Relaxed point defects in CuZn2AlSe4 (I-4)

Each is one defect in a periodic cell, named by the atoms that it adds and removes. Nearby atoms may have rearranged, and its site needn't be the most stable one. Unless it was free, the lattice is the bulk crystal's, which may come from another functional.

Se in place of one Al atom (Al5Cu6Se25Zn12, charge +1), relaxed in r2SCAN:
48
Lattice="2.8079 -8.4236 -5.6203 2.8079 8.4236 -5.6203 8.4236 -2.8079 5.6203" pbc="T T T"
Zn 5.597 -2.774 -8.437
Al 8.426 -0.023 -8.433
Zn 5.604 2.804 -8.439
Se 4.147 -1.402 -7.019
Se 9.778 -1.418 -7.023
Se 7.072 1.39 -7.05
Se 4.163 4.228 -7.043
Se 6.956 -4.122 -6.863
Zn 5.637 -0.015 -5.68
Zn 5.566 -5.667 -5.554
Cu 8.398 -2.776 -5.576
Zn 11.229 -0.015 -5.63
Cu 2.807 8.409 -5.619
Se 4.101 1.374 -4.365
Se 7.147 4.244 -4.386
Se 7.012 -7.08 -4.206
Se 4.204 -4.161 -4.21
Se 9.832 -4.164 -4.215
Se 12.627 -1.451 -4.23
Se 6.992 -1.407 -4.204
Se 9.836 1.441 -4.236
Se 4.227 7.043 -4.225
Zn 8.431 -5.627 -2.815
Al 5.602 -2.798 -2.814
Al 11.242 -2.806 -2.818
Zn 2.769 -0.016 -2.807
Zn 8.468 -0.017 -2.831
Se 5.622 2.829 -2.784
Se 9.865 -7.032 -1.395
Se 6.997 -4.18 -1.431
Se 4.261 -1.381 -1.414
Se 9.867 -1.436 -1.405
Se 1.357 1.404 -1.394
Se 9.869 4.194 -1.403
Se 7.075 1.302 -1.264
Cu 5.661 -5.62 -0.07
Zn 2.792 -2.776 -0.054
Cu 11.216 -5.622 0.002
Zn 8.417 -2.808 0.007
Cu 5.639 -0.025 0.042
Cu 11.211 0.004 -0.048
Zn 8.468 2.837 0.059
Se 9.802 -4.26 1.39
Se 7.055 -1.362 1.422
Se 9.842 1.352 1.424
Al 8.411 -5.616 2.797
Zn 5.634 -2.795 2.824
Al 8.432 0.012 2.834

Cu in place of one Se atom (Al6Cu7Se23Zn12, charge +3), relaxed in r2SCAN:
48
Lattice="2.8079 -8.4236 -5.6203 2.8079 8.4236 -5.6203 8.4236 -2.8079 5.6203" pbc="T T T"
Cu 5.61 0.067 -11.126
Al 8.393 0.008 -8.451
Zn 5.614 2.767 -8.451
Zn 5.599 -2.796 -8.343
Se 4.148 -1.436 -6.973
Se 9.72 -1.394 -7.007
Se 7.043 1.372 -7.029
Se 4.212 4.174 -6.985
Se 7.049 -4.231 -6.947
Zn 5.66 -0.052 -5.688
Zn 5.541 -5.649 -5.61
Cu 2.81 -2.836 -5.572
Cu 8.443 -2.801 -5.582
Cu 8.378 2.756 -5.645
Cu 2.96 2.8 -5.498
Se 6.85 4.224 -4.326
Se 6.979 -7.038 -4.211
Se 4.2 -4.2 -4.197
Se 6.956 -1.509 -4.215
Se 12.548 -1.449 -4.181
Se 4.204 1.252 -4.192
Se 9.823 1.353 -4.189
Se 4.179 7.039 -4.205
Se 9.789 -4.164 -4.144
Al 5.032 3.179 -3.259
Cu 8.713 3.29 -3.244
Zn 8.73 -0.478 -3.06
Zn 8.385 -5.662 -2.758
Al 5.596 -2.883 -2.778
Zn 2.672 -0.052 -2.764
Al 11.284 2.709 -2.765
Al 11.232 -2.83 -2.725
Se 4.302 -1.342 -1.463
Se 9.87 -7.012 -1.374
Se 6.961 -4.239 -1.357
Se 1.312 1.385 -1.369
Se 9.867 4.168 -1.374
Se 9.928 -1.436 -1.26
Zn 2.736 -2.601 -0.178
Zn 8.476 -8.491 -0.107
Zn 8.418 -2.887 0.023
Cu 5.312 -0.337 0.374
Zn 8.725 3.068 0.428
Se 9.786 -4.328 1.428
Se 7.076 -1.397 1.422
Se 9.866 1.292 1.467
Zn 5.533 -2.664 2.807
Al 8.392 -0.004 2.872

Cu in place of one Se atom (Al6Cu7Se23Zn12, charge -1), relaxed in r2SCAN:
48
Lattice="2.8079 -8.4236 -5.6203 2.8079 8.4236 -5.6203 8.4236 -2.8079 5.6203" pbc="T T T"
Zn 5.727 -2.856 -8.411
Al 8.415 -0.002 -8.397
Se 4.15 -1.397 -7.113
Se 4.251 4.328 -7.074
Se 9.815 -1.4 -7.038
Se 7.058 1.418 -7.018
Zn 5.71 -5.588 -5.667
Cu 8.434 -2.881 -5.722
Zn 5.551 -0.023 -5.694
Cu 2.833 -2.769 -5.623
Se 7.012 -1.467 -4.378
Se 4.129 1.469 -4.414
Se 9.917 1.532 -4.317
Se 7.047 4.266 -4.322
Se 4.288 -4.129 -4.249
Se 9.838 -4.122 -4.204
Se 12.654 -1.432 -4.232
Se 4.24 7.081 -4.227
Se 6.99 -7.012 -4.121
Zn 8.108 0.38 -3.144
Al 5.807 2.608 -3.102
Zn 2.844 -5.57 -2.851
Zn 8.447 -5.533 -2.77
Al 5.653 -2.713 -2.842
Al 11.187 -2.724 -2.819
Zn 2.881 0.048 -2.836
Zn 8.476 5.48 -2.712
Se 9.753 -1.235 -1.573
Cu 6.785 1.298 -1.454
Se 4.418 4.046 -1.517
Se 9.918 -7.022 -1.41
Se 7.002 -4.1 -1.409
Se 4.458 -1.204 -1.397
Se 1.406 1.356 -1.32
Se 9.742 3.984 -1.299
Cu 11.179 0.086 -0.179
Cu 5.641 -5.549 -0.054
Zn 8.515 -2.696 -0.061
Zn 2.913 -2.639 -0.086
Cu 11.139 5.515 -0.069
Zn 8.462 -8.425 -0.029
Zn 7.844 2.18 0.439
Cu 6.104 0.407 0.551
Se 9.846 -4.19 1.39
Se 7.113 -1.471 1.548
Se 9.898 1.324 1.478
Al 8.41 -5.527 2.817
Al 8.519 -0.043 2.874

Cu in place of one Se atom (Al6Cu7Se23Zn12, charge -3), loosely relaxed in r2SCAN:
48
Lattice="2.8079 -8.4236 -5.6203 2.8079 8.4236 -5.6203 8.4236 -2.8079 5.6203" pbc="T T T"
Zn 5.699 -2.812 -8.413
Se 7.099 -4.243 -7.08
Se 9.791 -1.333 -7.071
Se 4.183 4.341 -7.089
Se 4.234 -1.387 -7.03
Se 7.058 1.443 -7.02
Cu 8.49 -2.855 -5.734
Cu 2.83 -2.815 -5.66
Zn 5.687 -5.629 -5.649
Zn 5.604 0.048 -5.581
Zn 11.14 0.116 -5.572
Cu 2.871 2.928 -5.622
Se 6.996 -1.551 -4.381
Se 6.954 4.407 -4.428
Se 7.056 -7.089 -4.261
Se 12.621 -1.397 -4.258
Se 4.249 1.54 -4.258
Se 4.183 7.14 -4.251
Se 4.24 -4.181 -4.239
Se 9.863 -4.044 -4.162
Se 9.713 1.454 -4.159
Zn 8.417 -5.561 -2.867
Al 5.615 -2.745 -2.861
Zn 2.854 0.07 -2.878
Al 5.861 2.867 -2.87
Al 11.121 2.859 -2.858
Al 5.603 -8.353 -2.848
Zn 2.792 -5.579 -2.825
Al 11.299 -2.777 -2.78
Zn 8.412 5.522 -2.802
Zn 7.849 -0.428 -2.325
Cu 7.447 1.786 -1.723
Se 4.414 -1.205 -1.458
Se 9.863 -7.019 -1.436
Se 6.989 -4.144 -1.439
Se 10.034 -1.399 -1.374
Se 1.356 1.386 -1.382
Se 9.684 4.026 -1.372
Cu 6.611 0.064 -0.318
Zn 2.825 -2.558 -0.177
Cu 11.082 5.546 -0.12
Cu 5.623 -5.526 0.016
Zn 8.525 -2.773 -0.045
Zn 7.558 2.08 0.598
Se 9.847 -4.265 1.395
Se 7.118 -1.469 1.48
Se 9.882 1.404 1.472
Al 8.477 0.005 2.795

Cu in place of one Se atom (Al6Cu7Se23Zn12, charge +2, atomic moments summing to 0.5 μB), relaxed in r2SCAN:
48
Lattice="2.8079 -8.4236 -5.6203 2.8079 8.4236 -5.6203 8.4236 -2.8079 5.6203" pbc="T T T"
Cu 5.632 0.08 -11.114
Al 8.399 0.015 -8.437
Zn 5.617 2.764 -8.442
Zn 5.679 -2.845 -8.302
Se 4.172 -1.456 -6.993
Se 9.74 -1.395 -7.011
Se 7.04 1.369 -7.011
Se 4.202 4.172 -7.01
Se 7.104 -4.278 -6.905
Zn 5.631 -0.044 -5.664
Zn 5.563 -5.634 -5.63
Cu 2.817 -2.83 -5.576
Cu 8.45 -2.796 -5.582
Cu 8.363 2.784 -5.628
Cu 2.994 2.784 -5.47
Se 6.876 4.213 -4.274
Se 6.982 -7.039 -4.204
Se 4.197 -4.21 -4.198
Se 6.956 -1.517 -4.214
Se 12.554 -1.459 -4.171
Se 9.816 1.334 -4.205
Se 4.192 7.057 -4.189
Se 9.804 -4.157 -4.139
Se 4.234 1.208 -4.148
Al 4.69 3.452 -3.55
Cu 8.775 3.299 -3.241
Zn 8.724 -0.484 -3.058
Zn 8.392 -5.657 -2.764
Al 5.586 -2.88 -2.78
Zn 2.684 -0.054 -2.791
Al 11.274 2.704 -2.779
Al 11.236 -2.835 -2.705
Se 4.265 -1.381 -1.451
Se 9.867 -7.015 -1.367
Se 6.957 -4.239 -1.369
Se 1.316 1.386 -1.379
Se 9.926 -1.434 -1.253
Se 9.896 4.169 -1.349
Zn 8.481 -8.497 -0.093
Zn 2.759 -2.677 -0.104
Zn 8.402 -2.882 0.024
Cu 5.297 -0.339 0.354
Zn 8.752 3.071 0.442
Se 9.773 -4.332 1.416
Se 7.07 -1.38 1.416
Se 9.861 1.278 1.478
Zn 5.527 -2.686 2.767
Al 8.386 -0.003 2.87

Cu in place of one Se atom (Al6Cu7Se23Zn12, charge -2, atomic moments summing to 0.6 μB), loosely relaxed in r2SCAN:
48
Lattice="2.8079 -8.4236 -5.6203 2.8079 8.4236 -5.6203 8.4236 -2.8079 5.6203" pbc="T T T"
Zn 5.723 -2.828 -8.328
Se 9.777 -1.405 -7.097
Se 4.183 4.317 -7.09
Se 7.126 -4.306 -7.007
Se 4.191 -1.384 -7.013
Se 7.047 1.401 -7.048
Cu 8.457 -2.842 -5.667
Zn 5.622 -5.669 -5.642
Zn 5.606 0.008 -5.593
Zn 11.181 0.012 -5.65
Cu 2.872 2.886 -5.635
Se 6.934 4.278 -4.407
Se 7.037 -7.111 -4.278
Se 7.037 -1.467 -4.277
Se 9.764 1.387 -4.251
Se 4.231 -4.172 -4.24
Se 12.604 -1.449 -4.243
Se 4.255 1.495 -4.232
Se 4.182 7.065 -4.244
Se 9.839 -4.053 -4.108
Al 5.6 -8.399 -2.861
Zn 8.369 -5.588 -2.859
Al 5.627 -2.766 -2.852
Zn 2.836 0.022 -2.863
Al 11.127 2.793 -2.888
Zn 2.788 -5.601 -2.841
Al 5.853 2.724 -2.804
Al 11.234 -2.74 -2.731
Zn 8.01 0.109 -2.586
Cu 7.773 2.244 -1.59
Se 9.863 -7.047 -1.454
Se 9.591 3.968 -1.476
Se 6.975 -4.164 -1.421
Se 9.907 -1.324 -1.38
Se 4.44 -1.217 -1.446
Se 1.296 1.281 -1.357
Cu 6.536 0.474 -0.485
Zn 2.859 -2.618 -0.146
Cu 11.018 5.43 -0.058
Cu 5.614 -5.585 -0.019
Cu 11.219 -5.634 -0.034
Zn 8.489 -2.766 -0.031
Zn 7.75 2.116 0.75
Se 7.056 -1.345 1.345
Se 9.807 -4.269 1.389
Se 9.956 1.325 1.574
Zn 5.602 -2.851 2.674
Al 8.471 -0.067 2.82

Cu in place of one Al atom (Al5Cu7Se24Zn12, charge -2), relaxed in r2SCAN:
48
Lattice="2.8079 -8.4236 -5.6203 2.8079 8.4236 -5.6203 8.4236 -2.8079 5.6203" pbc="T T T"
Zn 5.668 -2.86 -8.352
Al 8.416 -0.002 -8.426
Zn 5.603 2.81 -8.394
Se 7.083 -4.219 -7.003
Se 4.156 -1.403 -7.045
Se 9.795 -1.395 -7.029
Se 7.057 1.38 -7.007
Se 4.161 4.235 -7.006
Zn 5.645 -5.548 -5.662
Cu 2.807 -2.807 -5.617
Cu 8.386 -2.796 -5.627
Zn 5.526 0.024 -5.578
Zn 11.225 0 -5.619
Se 9.854 -4.168 -4.254
Se 6.994 -7.068 -4.228
Se 4.207 -4.173 -4.193
Se 6.998 -1.419 -4.217
Se 12.625 -1.448 -4.214
Se 9.831 1.44 -4.22
Se 4.214 1.465 -4.227
Se 7.018 4.159 -4.231
Se 4.224 7.052 -4.209
Zn 8.435 -5.612 -2.861
Zn 2.847 0.048 -2.888
Zn 8.391 5.564 -2.879
Al 5.612 -2.779 -2.815
Al 11.22 -2.824 -2.818
Cu 5.616 2.81 -2.814
Al 11.215 2.799 -2.801
Zn 8.366 0.041 -2.745
Se 9.873 -7.034 -1.414
Se 6.994 -4.199 -1.44
Se 4.248 -1.393 -1.418
Se 9.863 -1.432 -1.424
Se 1.372 1.411 -1.396
Se 6.966 1.413 -1.394
Se 9.865 4.194 -1.396
Cu 5.617 -5.577 -0.005
Zn 2.883 -2.825 0.039
Zn 8.422 -2.809 -0.003
Cu 0.008 -0.009 -0.001
Cu 5.651 0.001 -0.007
Cu 11.228 -0.04 0
Zn 8.409 2.72 -0.038
Se 9.796 -4.269 1.405
Se 7.05 -1.365 1.419
Se 9.843 1.362 1.418
Al 8.455 -0.004 2.808

Cu in place of one Al atom (Al5Cu7Se24Zn12, charge -1, atomic moments summing to 0.8 μB), relaxed in r2SCAN:
48
Lattice="2.8079 -8.4236 -5.6203 2.8079 8.4236 -5.6203 8.4236 -2.8079 5.6203" pbc="T T T"
Zn 5.676 -2.859 -8.386
Al 8.413 -0.004 -8.425
Zn 5.604 2.818 -8.411
Se 7.103 -4.229 -6.997
Se 4.168 -1.416 -7.047
Se 9.791 -1.395 -7.025
Se 7.055 1.39 -7.014
Se 4.164 4.232 -7.011
Zn 5.638 -5.569 -5.656
Cu 8.385 -2.802 -5.62
Zn 5.541 0.022 -5.611
Zn 11.225 0 -5.618
Se 6.992 -7.068 -4.222
Se 4.214 -4.172 -4.212
Se 9.849 -4.165 -4.233
Se 6.997 -1.421 -4.225
Se 12.628 -1.443 -4.216
Se 4.205 1.446 -4.228
Se 9.826 1.444 -4.213
Se 7.025 4.177 -4.222
Se 4.231 7.047 -4.218
Zn 2.829 0.021 -2.872
Zn 8.41 5.575 -2.853
Zn 8.429 -5.62 -2.84
Al 5.608 -2.79 -2.818
Al 11.233 -2.817 -2.817
Zn 8.367 0.047 -2.761
Cu 5.616 2.804 -2.839
Al 11.218 2.805 -2.799
Se 9.872 -7.034 -1.407
Se 6.987 -4.192 -1.433
Se 4.256 -1.397 -1.419
Se 9.861 -1.424 -1.42
Se 1.374 1.408 -1.401
Se 6.947 1.423 -1.377
Se 9.872 4.194 -1.388
Cu 5.615 -5.582 -0.002
Cu 11.23 -5.612 0.001
Zn 2.875 -2.826 0.018
Zn 8.419 -2.807 0.001
Cu 0.009 -0.006 0.004
Cu 5.647 0.003 0.003
Cu 11.226 -0.035 0.002
Zn 8.413 2.747 -0.026
Se 9.796 -4.269 1.397
Se 7.044 -1.36 1.417
Se 9.839 1.359 1.415
Al 8.447 -0.004 2.816

Zn in place of one Se atom (Al6Cu6Se23Zn13, charge +2), loosely relaxed in r2SCAN:
48
Lattice="2.8079 -8.4236 -5.6203 2.8079 8.4236 -5.6203 8.4236 -2.8079 5.6203" pbc="T T T"
Zn 5.639 -2.763 -8.422
Se 7.071 -4.204 -6.982
Se 4.177 -1.398 -7.012
Se 9.786 -1.365 -7.039
Se 7.072 1.416 -7.041
Se 4.21 4.234 -7.033
Zn 5.628 0.037 -5.668
Cu 2.843 2.847 -5.657
Zn 5.582 -5.613 -5.626
Cu 2.815 -2.798 -5.617
Cu 8.433 -2.753 -5.641
Se 7.016 -7.023 -4.226
Se 4.228 -4.153 -4.229
Se 9.808 -4.143 -4.219
Se 6.994 -1.421 -4.229
Se 12.618 -1.436 -4.228
Se 4.211 1.447 -4.228
Se 9.821 1.469 -4.225
Se 7.028 4.194 -4.244
Se 4.217 7.08 -4.243
Zn 8.646 -0.21 -2.992
Al 5.485 2.962 -2.946
Al 5.603 -8.411 -2.822
Zn 2.821 -5.613 -2.84
Zn 8.441 -5.615 -2.783
Al 5.635 -2.83 -2.819
Al 11.268 -2.811 -2.813
Zn 2.748 0.029 -2.828
Se 4.272 -1.373 -1.466
Se 9.873 -7.01 -1.385
Se 6.978 -4.21 -1.407
Se 9.908 -1.426 -1.362
Se 1.342 1.412 -1.39
Se 9.845 4.193 -1.44
Zn 6.795 1.162 -1.303
Zn 8.426 -8.416 -0.007
Cu 5.607 -5.613 -0.019
Zn 8.437 -2.861 -0.022
Zn 2.812 -2.757 -0.025
Cu 11.185 5.609 -0.018
Cu 5.425 -0.241 0.235
Zn 8.613 2.98 0.203
Se 9.817 -4.264 1.4
Se 7.096 -1.376 1.402
Se 9.849 1.339 1.415
Al 8.444 -5.631 2.814
Zn 5.59 -2.775 2.813
Al 8.422 0.027 2.852

Zn in place of one Se atom (Al6Cu6Se23Zn13, charge -2), relaxed in r2SCAN:
48
Lattice="2.8079 -8.4236 -5.6203 2.8079 8.4236 -5.6203 8.4236 -2.8079 5.6203" pbc="T T T"
Zn 5.583 -2.743 -8.456
Al 8.398 0.016 -8.427
Zn 5.6 2.819 -8.426
Se 6.959 -4.147 -7.08
Se 9.806 -1.387 -7.067
Se 4.181 -1.373 -7.013
Se 7.051 1.403 -7.007
Se 4.227 4.329 -7.048
Cu 8.454 -2.87 -5.723
Zn 5.63 -5.583 -5.63
Cu 2.816 -2.812 -5.616
Zn 5.611 0.021 -5.555
Se 7.047 -1.517 -4.331
Se 12.64 -1.447 -4.25
Se 9.87 1.432 -4.268
Se 4.171 1.523 -4.312
Se 6.976 4.289 -4.331
Se 4.207 7.108 -4.259
Se 6.989 -7.044 -4.193
Se 4.237 -4.149 -4.178
Se 9.849 -4.14 -4.217
Zn 8.414 -5.553 -2.819
Al 11.259 -2.819 -2.821
Al 5.672 -2.73 -2.83
Zn 2.878 0.077 -2.837
Al 11.169 2.829 -2.82
Al 5.606 2.909 -2.841
Zn 8.446 5.484 -2.766
Zn 8.37 -0.041 -2.713
Zn 6.938 1.403 -1.675
Se 9.906 -7.023 -1.445
Se 6.982 -4.162 -1.39
Se 9.96 -1.447 -1.419
Se 4.471 -1.188 -1.396
Se 9.695 3.967 -1.351
Se 1.367 1.366 -1.34
Zn 2.914 -2.613 -0.095
Cu 11.238 0.093 -0.094
Cu 11.087 5.494 -0.123
Zn 8.437 -8.391 -0.033
Cu 5.615 -5.592 0.018
Zn 8.516 -2.808 -0.018
Cu 6.031 0.232 0.236
Zn 7.652 2.021 0.524
Se 9.855 -4.248 1.443
Se 9.851 1.345 1.438
Se 7.113 -1.484 1.502
Al 8.496 -0.042 2.83

Zn in place of one Se atom (Al6Cu6Se23Zn13, charge -4), loosely relaxed in r2SCAN:
48
Lattice="2.8079 -8.4236 -5.6203 2.8079 8.4236 -5.6203 8.4236 -2.8079 5.6203" pbc="T T T"
Zn 5.689 -2.833 -8.392
Al 8.443 0.049 -8.358
Zn 5.639 2.796 -8.374
Se 7.117 -4.177 -7.005
Se 4.201 -1.394 -7.044
Se 9.828 -1.381 -7.001
Se 4.182 4.251 -7.023
Se 7.06 1.391 -6.924
Zn 5.723 -5.602 -5.677
Cu 2.84 -2.842 -5.678
Cu 2.894 -8.365 -5.611
Cu 8.459 -2.834 -5.546
Zn 5.558 -0.055 -5.527
Se 4.213 -4.247 -4.255
Se 4.165 1.43 -4.29
Se 7.006 -7.085 -4.193
Se 9.969 -4.139 -4.197
Se 7.02 -1.452 -4.189
Se 12.659 -1.43 -4.194
Se 9.858 1.438 -4.206
Se 7.014 4.199 -4.163
Se 4.277 7.107 -4.184
Zn 2.786 0 -2.96
Zn 8.475 -5.555 -2.914
Al 5.615 -2.831 -2.902
Al 11.212 -2.772 -2.751
Cu 5.515 0.551 -2.377
Zn 8.044 0.677 -2.248
Al 6.325 2.753 -2.026
Se 9.899 -7.048 -1.48
Se 6.982 -4.202 -1.453
Se 4.221 -1.467 -1.529
Se 9.852 -1.368 -1.46
Se 1.413 1.447 -1.454
Se 9.995 4.239 -1.386
Zn 8.286 2.518 -0.482
Zn 6.498 0.889 -0.225
Zn 8.454 -2.752 -0.078
Zn 8.453 -8.37 0.016
Zn 2.872 -2.817 0.05
Cu 11.167 0.017 -0.025
Cu 5.656 -5.544 0.067
Se 9.798 -4.292 1.309
Se 7.069 -1.349 1.384
Se 9.89 1.473 1.396
Al 8.512 0.044 2.705
Al 8.421 -5.604 2.773
Zn 5.69 -2.837 2.784

Zn in place of one Se atom (Al6Cu6Se23Zn13, charge -1, atomic moments summing to 0.6 μB), relaxed in r2SCAN:
48
Lattice="2.8079 -8.4236 -5.6203 2.8079 8.4236 -5.6203 8.4236 -2.8079 5.6203" pbc="T T T"
Zn 5.62 -2.789 -8.428
Al 8.4 0.001 -8.413
Se 7.056 -4.231 -7.091
Se 4.232 4.329 -7.053
Se 4.162 -1.389 -7.038
Se 9.798 -1.398 -7.049
Se 7.058 1.413 -7.011
Cu 8.441 -2.864 -5.701
Zn 5.648 -5.577 -5.619
Cu 2.813 -2.801 -5.607
Zn 5.588 0.018 -5.626
Se 4.124 1.485 -4.358
Se 7.023 -1.482 -4.334
Se 9.895 1.477 -4.295
Se 6.996 4.277 -4.33
Se 6.99 -7.024 -4.152
Se 9.826 -4.161 -4.211
Se 4.25 -4.131 -4.184
Se 12.64 -1.452 -4.244
Se 4.209 7.09 -4.238
Al 5.613 2.817 -2.987
Zn 8.431 0.007 -2.94
Zn 2.801 -5.599 -2.819
Zn 8.413 -5.548 -2.768
Al 11.238 -2.81 -2.833
Al 5.662 -2.723 -2.81
Zn 2.872 0.056 -2.806
Zn 8.448 5.492 -2.747
Zn 6.915 1.338 -1.638
Se 9.886 -1.389 -1.471
Se 9.907 -7.028 -1.416
Se 6.988 -4.13 -1.376
Se 4.48 -1.181 -1.362
Se 1.383 1.35 -1.306
Se 9.69 3.969 -1.333
Zn 2.9 -2.622 -0.081
Cu 11.207 0.1 -0.126
Cu 11.093 5.484 -0.098
Zn 8.447 -8.426 -0.037
Cu 5.62 -5.576 -0.009
Zn 8.493 -2.759 0.003
Cu 5.979 0.275 0.299
Zn 7.7 2.038 0.527
Se 9.85 -4.221 1.433
Se 7.095 -1.452 1.53
Se 9.851 1.32 1.465
Al 8.379 -5.558 2.821
Al 8.508 -0.057 2.882

Zn in place of one Se atom (Al6Cu6Se23Zn13, charge -3, atomic moments summing to 0.6 μB), loosely relaxed in r2SCAN:
48
Lattice="2.8079 -8.4236 -5.6203 2.8079 8.4236 -5.6203 8.4236 -2.8079 5.6203" pbc="T T T"
Zn 5.722 -2.875 -8.397
Al 8.449 0.041 -8.356
Zn 5.647 2.798 -8.375
Se 4.186 -1.398 -7.078
Se 7.193 -4.265 -7.024
Se 9.83 -1.372 -6.987
Se 4.195 4.254 -7.013
Se 7.072 1.395 -6.927
Zn 5.717 -5.594 -5.672
Cu 2.836 -2.815 -5.67
Cu 2.887 -8.382 -5.609
Cu 8.426 -2.807 -5.585
Zn 5.521 -0.031 -5.575
Zn 5.678 5.583 -5.535
Se 4.207 -4.239 -4.266
Se 4.188 1.461 -4.261
Se 7.009 -7.069 -4.186
Se 9.911 -4.114 -4.198
Se 6.966 -1.443 -4.203
Se 12.662 -1.432 -4.188
Se 9.901 1.466 -4.203
Se 4.278 7.097 -4.173
Se 7.046 4.181 -4.13
Zn 8.459 -5.555 -2.871
Al 5.595 -2.845 -2.891
Zn 2.815 0.009 -2.94
Al 11.198 -2.747 -2.768
Cu 5.696 0.382 -2.526
Zn 8.135 0.744 -2.375
Al 6.384 2.628 -2.126
Se 9.901 -7.035 -1.463
Se 4.217 -1.486 -1.499
Se 9.813 -1.312 -1.473
Se 6.977 -4.191 -1.435
Se 1.418 1.438 -1.439
Se 9.961 4.247 -1.367
Zn 8.157 2.588 -0.313
Zn 6.36 0.825 -0.237
Zn 8.446 -2.736 -0.071
Zn 8.475 -8.38 0.023
Cu 11.168 0.025 -0.026
Cu 5.659 -5.554 0.072
Se 9.804 -4.257 1.321
Se 7.061 -1.305 1.369
Se 9.847 1.464 1.386
Al 8.509 0.035 2.744
Al 8.44 -5.567 2.804
Zn 5.697 -2.808 2.794

Zn in place of one Al atom (Al5Cu6Se24Zn13, charge -1), relaxed in r2SCAN:
48
Lattice="2.8079 -8.4236 -5.6203 2.8079 8.4236 -5.6203 8.4236 -2.8079 5.6203" pbc="T T T"
Zn 5.642 -2.827 -8.387
Al 8.42 -0.002 -8.432
Zn 5.602 2.816 -8.409
Se 7.056 -4.194 -6.989
Se 4.16 -1.394 -7.035
Se 9.791 -1.394 -7.028
Se 7.06 1.385 -7.02
Se 4.16 4.235 -7.011
Zn 5.622 -5.569 -5.643
Cu 8.416 -2.797 -5.616
Zn 5.575 0.012 -5.603
Zn 11.227 0 -5.621
Se 6.995 -7.058 -4.229
Se 4.207 -4.168 -4.202
Se 9.851 -4.177 -4.239
Se 7.003 -1.433 -4.222
Se 12.625 -1.445 -4.216
Se 4.193 1.431 -4.246
Se 9.829 1.438 -4.223
Se 7.038 4.185 -4.247
Se 4.221 7.056 -4.216
Zn 2.821 0.01 -2.859
Zn 8.43 -5.616 -2.836
Al 5.613 -2.791 -2.814
Al 11.224 -2.815 -2.817
Zn 8.397 0.01 -2.783
Zn 5.622 2.799 -2.805
Al 11.217 2.801 -2.809
Zn 8.414 5.585 -2.839
Se 9.875 -7.035 -1.41
Se 6.986 -4.198 -1.426
Se 4.249 -1.404 -1.412
Se 9.869 -1.425 -1.414
Se 1.372 1.411 -1.403
Se 6.999 1.379 -1.373
Se 9.874 4.195 -1.393
Cu 5.62 -5.6 -0.011
Cu 11.231 -5.614 -0.002
Zn 2.844 -2.815 0.019
Zn 8.421 -2.806 -0.002
Cu 0.006 0.001 -0.001
Cu 5.622 -0.004 0.004
Cu 11.226 -0.016 -0.003
Zn 8.424 2.759 -0.018
Se 9.799 -4.268 1.398
Se 7.038 -1.365 1.414
Se 9.836 1.365 1.415
Al 8.443 -0.004 2.807

Al in place of one Se atom (Al7Cu6Se23Zn12, charge +1), relaxed in r2SCAN:
48
Lattice="2.8079 -8.4236 -5.6203 2.8079 8.4236 -5.6203 8.4236 -2.8079 5.6203" pbc="T T T"
Zn 5.711 -2.778 -8.377
Se 4.228 4.287 -7.059
Se 7.147 -4.248 -7.032
Se 4.176 -1.401 -7.04
Se 9.794 -1.369 -7.028
Se 7.079 1.426 -7.049
Zn 5.629 -5.566 -5.662
Zn 5.575 0.059 -5.698
Cu 2.816 -2.781 -5.611
Cu 8.433 -2.782 -5.631
Se 4.08 1.452 -4.4
Se 6.967 -1.421 -4.287
Se 6.988 4.205 -4.274
Se 7.036 -7.004 -4.219
Se 4.247 -4.139 -4.228
Se 9.849 -4.14 -4.222
Se 12.617 -1.419 -4.231
Se 9.818 1.505 -4.242
Se 4.233 7.1 -4.227
Zn 8.644 -0.23 -3.094
Al 5.537 2.725 -3.013
Zn 2.774 0.069 -2.863
Al 5.625 -8.406 -2.813
Zn 2.822 -5.599 -2.849
Zn 8.475 -5.57 -2.797
Al 5.646 -2.801 -2.819
Al 11.259 -2.803 -2.823
Al 11.208 2.842 -2.771
Zn 8.382 5.525 -2.739
Se 4.336 -1.293 -1.454
Se 9.887 -7.005 -1.39
Se 6.998 -4.176 -1.41
Se 9.876 -1.393 -1.409
Se 1.365 1.378 -1.339
Se 9.767 4.086 -1.313
Al 6.732 1.396 -1.206
Cu 11.195 0.137 -0.114
Zn 8.429 -8.393 -0.016
Cu 5.596 -5.564 -0.036
Zn 8.441 -2.81 -0.001
Zn 2.838 -2.717 -0.021
Cu 11.156 5.571 -0.013
Zn 8.381 2.569 0.201
Cu 5.532 -0.197 0.278
Se 9.805 -4.254 1.414
Se 7.094 -1.439 1.515
Se 9.929 1.329 1.536
Al 8.471 0.001 2.89

Al in place of one Se atom (Al7Cu6Se23Zn12, charge +3), relaxed in r2SCAN:
48
Lattice="2.8079 -8.4236 -5.6203 2.8079 8.4236 -5.6203 8.4236 -2.8079 5.6203" pbc="T T T"
Cu 5.603 0.053 -11.148
Zn 5.673 -2.842 -8.359
Al 8.368 0.043 -8.431
Se 7.079 -4.295 -6.96
Se 4.192 -1.428 -7.011
Se 9.691 -1.389 -7.006
Se 7.068 1.423 -6.972
Se 4.213 4.213 -7.02
Zn 5.593 0.022 -5.652
Zn 5.546 -5.656 -5.624
Cu 2.831 -2.805 -5.606
Cu 8.383 -2.824 -5.612
Cu 2.858 2.84 -5.633
Cu 8.381 2.843 -5.452
Se 6.916 4.325 -4.28
Se 6.974 -7.041 -4.206
Se 4.21 -4.181 -4.229
Se 9.769 -4.142 -4.158
Se 6.948 -1.48 -4.248
Se 12.58 -1.444 -4.18
Se 4.217 1.448 -4.235
Se 9.861 1.409 -4.184
Se 4.18 7.052 -4.21
Zn 8.616 -0.403 -2.996
Zn 8.382 -5.658 -2.761
Zn 2.86 -5.627 -2.821
Al 5.6 -2.86 -2.802
Al 11.24 -2.839 -2.751
Zn 2.775 0.052 -2.844
Al 8.111 2.547 -2.783
Al 5.553 2.814 -2.839
Se 4.29 -1.331 -1.492
Se 9.705 4.09 -1.542
Se 9.877 -7.007 -1.378
Se 6.939 -4.239 -1.365
Se 1.302 1.365 -1.4
Se 9.911 -1.436 -1.316
Zn 8.537 -8.577 -0.173
Zn 2.739 -2.6 -0.171
Zn 8.403 -2.865 -0.021
Cu 5.323 -0.298 0.315
Zn 8.696 3.057 0.456
Se 9.836 -4.245 1.378
Se 7.095 -1.344 1.375
Se 9.89 1.31 1.45
Zn 5.506 -2.572 2.709
Al 8.565 -5.637 2.798
Al 8.414 0.018 2.85
